Relaxed surfaces of ZrRbCsNa2O4 (Ima2)

Miller indices refer to the conventional cell with roughly a = 12.5 Å, b = 9.6 Å, c = 5.8 Å. A slab's termination, or an adsorbate's site, needn't be the most stable one. Unless it was free, the lattice is the bulk crystal's, which may come from another functional.

A (100) slab (4 Cs, 8 Na, 16 O, 4 Rb and 4 Zr atoms), relaxed in r2SCAN+rVV10 with the first 12 atoms held:
36
Lattice="5.8086 0 0 0 9.5691 0 0 0 28.846" pbc="T T F"
O 1.076 1.202 12.456
O 3.98 3.583 12.456
O 1.795 5.907 12.478
O 4.699 8.446 12.478
Rb 4.725 1.315 14.423
Rb 1.82 3.469 14.423
Cs 4.788 5.979 14.423
Cs 1.884 8.375 14.423
O 1.076 1.202 16.39
O 3.98 3.583 16.39
O 1.795 5.907 16.368
O 4.699 8.446 16.368
Cs 5.166 3.494 8.595
Rb 3.507 8.351 8.76
O 4.693 1.088 10.091
O 1.727 3.63 10.197
O 4.002 5.958 10.168
O 1.224 8.417 10.254
Na 0.116 6.553 11.093
Na 2.843 1.74 11.153
Zr 0.019 0.005 11.292
Zr 2.891 4.772 11.29
Na 2.888 7.7 11.547
Na 0.085 3.026 11.59
Na 2.989 1.759 17.256
Na 5.792 6.654 17.299
Zr 5.795 0.013 17.556
Zr 2.923 4.78 17.554
Na 5.747 3.044 17.693
Na 3.02 7.801 17.753
O 4.631 1.155 18.649
O 4.128 5.936 18.592
O 1.098 8.396 18.678
O 1.788 3.697 18.755
Rb 0.603 6.003 20.086
Cs 2.261 1.291 20.251

A (211) slab (6 Cs, 12 Na, 24 O, 6 Rb and 6 Zr atoms), relaxed in r2SCAN+rVV10 with the first 21 atoms held:
54
Lattice="8.3772 0 0 -3.4515 10.6487 0 0 0 27.9982" pbc="T T F"
Rb 2.982 8.246 11.868
O -3.247 10.222 12.041
O 0.134 9.499 12.074
Na 2.002 0.648 12.825
Cs 6.03 1.34 12.834
Na 0.338 5.992 12.773
O 3.142 2.573 12.985
O 0.116 3.61 13.534
O 2.556 5.664 13.516
Cs 5.668 4.96 13.803
Zr 2.014 3.822 14.002
Zr 0.288 9.146 14.002
O -0.327 7.332 14.445
O 2.203 9.273 14.492
Rb 5.219 8.619 14.684
O -0.881 10.434 14.949
Na 2.044 7.029 15.212
Na 3.708 1.684 15.264
Rb 0.07 1.418 15.752
O 2.218 3.394 15.924
O 5.599 2.672 15.957
O 6.247 5.964 8.218
Cs 0.171 7.585 8.294
Na 5.024 7.775 8.661
Na 6.975 2.183 8.914
O -1.958 9.391 9.281
O 3.305 10.531 9.441
Cs 3.875 0.615 9.754
O 0.776 1.903 9.895
Zr 0.223 0.027 10.109
Zr 6.344 5.376 10.055
O 5.948 3.454 10.456
Rb 3.075 4.252 10.683
O -0.181 5.724 10.67
O 5.106 6.598 11.005
Na -0.109 3.38 11.274
Na -1.688 8.341 11.323
Cs -0.335 5.058 16.537
Na 2.45 9.975 16.563
Na 3.889 4.713 16.716
O 5.463 6.455 17.053
O 2.36 7.033 17.443
O 4.545 9.57 17.449
Cs -0.614 8.876 17.535
Zr 5.599 2.385 17.902
Zr 4.18 7.659 17.945
O 4.929 0.553 18.178
Rb 2.097 2.031 18.395
O 7.494 2.402 18.5
O 4.343 3.699 18.752
Na 7.15 0.161 19.106
Na 5.641 5.41 19.289
Rb 2.365 5.482 19.834
O 4.399 7.196 19.814

A (110) slab (4 Cs, 8 Na, 16 O, 4 Rb and 4 Zr atoms), relaxed in r2SCAN+rVV10 with the first 14 atoms held:
36
Lattice="5.8086 0 0 2.9043 7.8576 0 0 0 31.0231" pbc="T T F"
Cs 4.788 4.658 12.639
O 4.699 1.613 13.412
Zr 0.001 0 13.589
O 7.604 6.245 13.766
Cs 1.884 3.199 14.54
Na 5.835 6.807 15.027
O 1.076 0.18 15.243
O 4.699 4.699 15.781
Na 2.93 6.061 15.998
Rb 4.725 1.671 16.53
O 6.885 6.588 17.131
Zr 5.81 4.944 17.385
O 6.885 3.301 17.638
Rb 1.82 0.36 18.239
Na 5.164 3.145 8.229
O 1.189 2.217 8.706
Rb 4.588 7.392 9.033
O 3.688 4.521 9.251
Zr 2.643 2.909 9.803
O 3.839 1.349 10.022
Rb 7.608 6.107 10.836
Na 5.827 1.783 11.006
O 1.814 3.247 11.559
O 3.97 7.65 11.92
Na 2.911 1.105 12.162
Na 2.941 3.811 18.749
O 4.696 5.222 18.987
O 3.955 1.8 19.404
Na 5.867 3.001 19.793
Cs 7.781 6.79 20.067
O 1.914 3.663 20.937
Zr 3.027 2.041 21.149
O 1.831 0.466 21.423
Cs 4.878 5.259 22.017
O 4.395 2.414 22.48
Na 6.265 1.51 22.794

A (111) slab (10 Cs, 20 Na, 40 O, 10 Rb and 10 Zr atoms), relaxed in r2SCAN+rVV10 with the first 38 atoms held:
90
Lattice="11.1941 0 0 -3.0141 13.4185 0 0 0 29.3208" pbc="T T F"
O 4.118 0.614 12.446
Zr 2.582 1.838 12.353
Zr 8.179 1.838 12.353
O 4.782 9.987 12.803
O 0.997 0.879 13.053
Na 2.584 8.858 13.246
Na 8.181 8.935 13.215
Cs 8.223 5.558 13.271
Rb 6.853 12.27 13.279
O 3.052 3.476 13.361
O -0.815 7.811 13.67
Na -0.459 2.384 13.837
Na 5.138 2.461 13.806
O 1.104 10.418 13.885
O 8.649 1.341 14.211
Rb 4.604 5.975 14.317
Cs 3.168 12.727 14.426
O -2.017 10.643 14.508
Zr -0.432 9.466 14.659
Zr 5.165 9.466 14.659
O 6.701 8.242 14.752
O -0.815 4.197 15.109
O 3.58 8.507 15.359
Na 2.584 3.145 15.522
Na 8.181 3.067 15.553
Rb 1.256 6.48 15.585
Cs -0.388 13.186 15.577
O 5.635 11.104 15.667
O 4.782 2.02 15.976
Na 2.124 10.012 16.143
Na 7.721 10.089 16.112
O 6.701 4.628 16.192
O 0.038 8.969 16.518
Rb 10.201 0.184 16.623
Cs 8.765 6.937 16.732
O 3.58 4.852 16.815
Zr -0.432 3.675 16.966
Zr 5.165 3.675 16.966
O 7.694 8.519 8.212
Na 5.52 7.789 8.362
Rb -1.127 10.001 8.408
Na 0.138 6.267 8.672
O 2.286 6.467 8.775
O 4.14 9.091 9.497
Rb 7.935 4.326 9.935
Zr 2.497 8.047 9.883
O 0.882 9.206 9.939
Cs 6.139 11.002 9.923
Zr 8.103 7.784 9.958
O 9.665 6.553 10.053
O 2.173 2.413 10.539
O 6.502 6.758 10.494
Rb 3.852 4.789 10.577
Na 0.068 1.801 10.73
Na 5.611 1.265 10.991
O 8.567 9.392 11.044
Cs 2.684 11.357 11.15
O 7.749 0.236 11.28
Na 5.038 8.155 11.5
Na -0.489 8.291 11.462
O 9.671 2.933 11.667
O 2.843 7.29 11.692
O 6.595 2.996 12.145
Cs 0.609 5.187 12.206
Rb -0.847 11.749 12.162
O 1.129 2.484 17.147
O 1.661 11.89 17.477
O 9.206 2.686 17.702
Na 5.118 10.67 17.813
Cs 5.042 7.446 17.918
Na -0.483 10.725 17.878
O 0.102 5.275 17.975
Rb 6.96 0.586 18.06
O -2.089 12.249 18.116
Na 2.137 4.296 18.333
O 7.317 9.523 18.26
Na 7.665 3.88 18.678
O 3.339 9.565 18.709
O 5.589 3.158 18.799
Rb 0.936 7.808 18.947
O 6.161 12.409 18.918
Cs 3.594 0.816 19.02
Zr 2.171 11.058 19.22
Zr 7.755 11.243 19.158
Cs 10.916 1.174 19.863
O 0.47 10.33 19.938
O 3.035 12.49 20.229
Na 5.083 12.004 20.828
O 8.098 11.422 21.071
Na -1.038 10.837 21.383

A (011) slab (6 Cs, 12 Na, 24 O, 6 Rb and 6 Zr atoms), relaxed in r2SCAN+rVV10 with the first 18 atoms held:
54
Lattice="8.3772 0 0 -0.8981 8.3289 0 0 0 30.1501" pbc="T T F"
O 0.597 2.419 13.234
Na 3.709 4.193 13.228
O 6.08 5.018 13.234
Rb 2.771 7.75 13.155
Na -0.866 8.302 13.228
O 3.623 2.282 14.399
O 5.62 8.011 14.399
Rb 0.534 5.259 14.52
Zr 1.725 1.921 14.765
Zr 5.465 6.086 14.765
O 3.551 5.674 15.061
O 0.623 8.303 15.061
Cs 6.449 2.517 15.756
O 1.184 3.039 16.308
Na 3.402 3.851 16.346
O 6.634 5.667 16.308
Na 7.203 7.96 16.346
Cs 3.175 8.201 16.995
Na 1.775 2.611 8.218
Na 6.145 6.209 8.218
Rb 5.992 2.008 8.307
O 2.666 4.684 8.327
O -0.266 7.318 8.327
Rb 2.527 7.479 9.326
O 0.114 2.001 9.534
O 5.716 4.493 9.534
Zr 0.008 0.04 9.807
Zr 3.779 4.177 9.807
O 3.519 2.214 9.962
O 5.563 7.901 9.962
Cs 0.208 4.896 10.429
Na 1.751 1.908 11.331
Na 5.449 6.11 11.331
O 3.22 5.27 11.381
O 0.257 7.931 11.381
Cs 6.208 2.249 11.923
Rb 0.664 5.404 17.861
Na 1.716 1.965 18.212
Na 5.51 6.082 18.212
O 7.056 0.2 18.269
O 4.08 2.873 18.269
O 1.713 0.137 19.605
Rb 6.929 3.052 19.564
O 3.692 5.882 19.605
Zr 3.417 3.93 19.786
Zr 7.28 7.983 19.786
O 1.464 3.55 20.014
O 7.112 6 20.014
Cs 4.68 0.547 20.637
O 7.61 0.684 21.328
Na 1.192 1.798 21.331
O 4.501 3.475 21.328
Na 5.4 5.542 21.331
Cs 1.197 5.998 21.558

A (010) slab (6 Cs, 12 Na, 24 O, 6 Rb and 6 Zr atoms), relaxed in r2SCAN+rVV10:
54
Lattice="5.8086 0 0 0 12.466 0 0 0 29.5091" pbc="T T F"
Na 5.763 0.127 8.201
Na 5.763 6.106 8.201
O 3.825 0.888 8.633
O 3.825 5.345 8.633
Rb 2.279 3.116 8.87
Cs 4.93 9.349 9.14
O 1.242 7.349 9.423
O 1.242 11.35 9.423
Zr 2.807 6.304 10.022
Zr 2.807 12.395 10.022
O 1.98 1.288 11.169
O 1.98 4.945 11.169
O 3.936 7.417 11.21
O 3.936 11.282 11.21
Cs 4.919 3.116 11.391
Rb 1.835 9.349 11.545
Na 0.134 6.417 11.577
Na 0.134 12.282 11.577
Na 2.991 0.003 13.002
Na 2.991 6.23 13.002
O 1.114 7.349 13.528
Rb 4.758 9.349 13.48
O 1.114 11.35 13.528
Cs 1.981 3.116 13.649
O 4.727 1.228 13.699
O 4.727 5.005 13.699
Zr 0.036 0 14.755
Zr 0.036 6.233 14.755
O 4.727 7.461 15.81
O 4.727 11.238 15.81
Cs 1.981 9.349 15.86
O 1.114 1.116 15.981
Rb 4.758 3.116 16.029
O 1.114 5.117 15.981
Na 2.991 6.236 16.507
Na 2.991 12.463 16.507
Na 0.134 0.184 17.933
Na 0.134 6.049 17.933
Rb 1.835 3.116 17.964
Cs 4.919 9.349 18.118
O 3.936 1.184 18.299
O 3.936 5.049 18.299
O 1.98 7.521 18.34
O 1.98 11.178 18.34
Zr 2.807 0.071 19.487
Zr 2.807 6.162 19.487
O 1.242 1.116 20.086
O 1.242 5.117 20.086
Cs 4.93 3.116 20.369
Rb 2.279 9.349 20.639
O 3.825 7.121 20.876
O 3.825 11.578 20.876
Na 5.763 6.36 21.308
Na 5.763 12.339 21.308

A (112) slab (8 Cs, 16 Na, 32 O, 8 Rb and 8 Zr atoms), relaxed in r2SCAN+rVV10 with the first 31 atoms held:
72
Lattice="8.3772 0 0 -3.8099 15.2464 0 0 0 29.0789" pbc="T T F"
Zr -1.186 10.806 12.513
Cs 4.073 2.222 12.575
O 4.067 5.36 12.769
O 3.722 14.85 12.751
O 3.606 8.569 12.895
Na 1.696 4.578 13.031
Cs 3.537 11.691 13.255
O -1.39 9.061 13.426
Na 0.49 13.144 13.379
O 6.961 2.902 13.615
O -1.728 12.365 13.607
Rb -1.48 6.007 13.907
Zr 3.451 6.868 13.869
O 1.537 6.575 14.282
Na 6.395 0.588 14.406
Rb 1.655 0.043 14.517
O 1.609 3.152 14.761
Na 5.19 9.154 14.753
Zr -0.288 2.931 15.225
Cs 1.162 9.594 15.288
O 4.62 6.975 15.464
O 1.155 12.731 15.481
O 4.504 0.695 15.608
Na -1.216 11.949 15.744
Cs 4.435 3.817 15.967
O 7.885 1.186 16.139
Na 1.388 5.27 16.091
O -0.83 4.49 16.32
O 4.049 10.274 16.328
Rb 3.986 13.378 16.619
Zr 0.539 14.24 16.581
O 0.29 3.298 8.258
Cs 4.518 11.264 8.808
Na -0.241 1.266 8.862
Rb 3.997 1.145 9.041
O 3.525 3.786 9.342
Zr 1.592 3.486 9.675
Cs 6.425 4.264 9.828
O 3.175 13.29 9.965
O 6.45 1.277 10.281
Na 1.117 12.297 10.424
O 1.492 1.655 10.515
Na 3.343 5.541 10.725
O 1.086 4.958 10.916
O -2.29 10.665 10.873
Zr 2.574 14.764 11.143
Rb -2.266 14.084 11.279
O 0.663 14.354 11.462
Na 5.38 8.668 11.706
Rb 0.921 8.055 11.909
Na -0.29 1.911 11.972
O 0.722 11.017 12.119
O -1.404 13.977 16.908
Na 3.656 7.796 17.248
O -1.214 10.597 17.472
Na 6.286 1.016 17.604
Rb -1.02 7.472 17.67
Cs 2.083 1.598 17.915
Zr 5.255 10.299 17.934
O 2.012 4.414 18.118
O 1.624 14.344 18.186
O 1.734 7.645 18.307
Na -0.34 4.131 18.404
Cs 1.734 11.301 18.597
Na -1.684 12.775 18.745
O 5.039 8.599 18.904
O 4.677 11.883 18.898
Zr 1.697 5.964 19.38
O -0.226 5.745 19.827
Na 3.205 8.398 20.084
O 3.04 6.309 20.738
Rb 5.76 6.528 20.871

A (312) slab (10 Cs, 20 Na, 40 O, 10 Rb and 10 Zr atoms), relaxed in r2SCAN+rVV10 with the first 36 atoms held:
90
Lattice="8.3772 0 0 -0.5397 17.9026 0 0 0 29.2427" pbc="T T F"
Cs 2.578 11.114 12.395
Na 3.708 0.528 12.532
O -0.309 12.285 12.81
Zr 0.288 8.086 12.918
Rb 0.07 0.162 12.95
O 8.05 6.219 12.958
Na 5.263 15.668 13.345
O 5.599 1.341 13.423
O 2.203 8.103 13.425
O 2.218 2.054 13.548
Rb 5.219 7.423 13.47
Na 2.044 5.756 13.64
O 5.042 13.178 13.571
O 7.481 15.187 13.999
O 7.497 9.137 14.122
Zr 6.94 13.283 14.074
Cs 2.216 14.438 14.127
Na 4.015 2.932 14.546
Cs 8.043 3.606 14.706
Na 0.256 10.923 14.842
O 5.156 4.777 15.12
Zr 5.754 0.578 15.229
Rb 4.996 10.557 15.261
O 4.599 16.614 15.268
O 7.668 0.596 15.735
Na 2.351 8.161 15.655
O 2.148 11.736 15.733
Rb 1.768 17.818 15.781
O 2.13 5.671 15.881
O 7.144 12.449 15.858
Na 6.97 16.151 15.951
O 4.569 7.679 16.31
O 4.585 1.63 16.433
Zr 4.028 5.776 16.384
Cs 7.682 6.93 16.437
Na 0.564 13.328 16.856
O 6.177 9.403 8.296
Rb 5.602 14.96 8.301
O 3.215 16.334 8.724
Cs 0.202 10.833 8.799
Na 3.07 12.693 8.936
O 3.018 10.442 8.991
Zr 4.955 10.478 9.337
O 5.415 12.441 9.341
Na 2.603 0.295 9.462
Na 6.74 8.198 10.026
Cs 6.154 0.838 10.284
Rb 2.805 7.97 10.446
Zr 3.174 15.689 10.557
O 3.484 1.914 10.657
O 2.585 13.817 10.732
O 0.168 8.818 11.096
O 5.15 9.569 11.117
O 5.1 15.763 11.102
O 0.192 2.802 11.154
Na 0.381 5.119 11.166
Rb -0.123 14.621 11.235
Na 4.909 13.32 11.349
O 1.886 16.835 11.519
Zr 2.096 2.848 11.72
O 2.581 4.76 11.758
Cs 5.574 4.017 12.002
Na 6.945 10.467 12.157
Cs 4.365 14.147 17.046
O 1.57 15.305 17.036
Na 5.745 3.245 17.526
Rb 2.107 2.851 17.627
O 1.758 9.05 17.619
Zr 2.257 10.975 17.581
Na 7.722 0.587 17.984
O 4.178 10.943 18.041
Na 4.013 8.719 18.146
O 4.201 5.061 18.238
O 7.024 16.06 18.22
O 7.729 4.532 18.259
O 1.567 0.191 18.408
Rb 6.786 11.651 18.527
Zr 0.613 16.157 18.552
O 1.123 12.117 18.72
Cs 4.207 17.483 18.886
Na 6.004 5.734 19.32
Cs 1.62 6.16 19.267
O 6.544 1.915 19.404
Zr 7.721 3.418 19.929
Na 1.636 13.551 20.27
O 1.358 15.685 20.292
O 1.258 2.977 20.356
Na 1.326 0.731 20.539
Rb 4.203 3.291 20.802
O 6.627 4.561 21.049
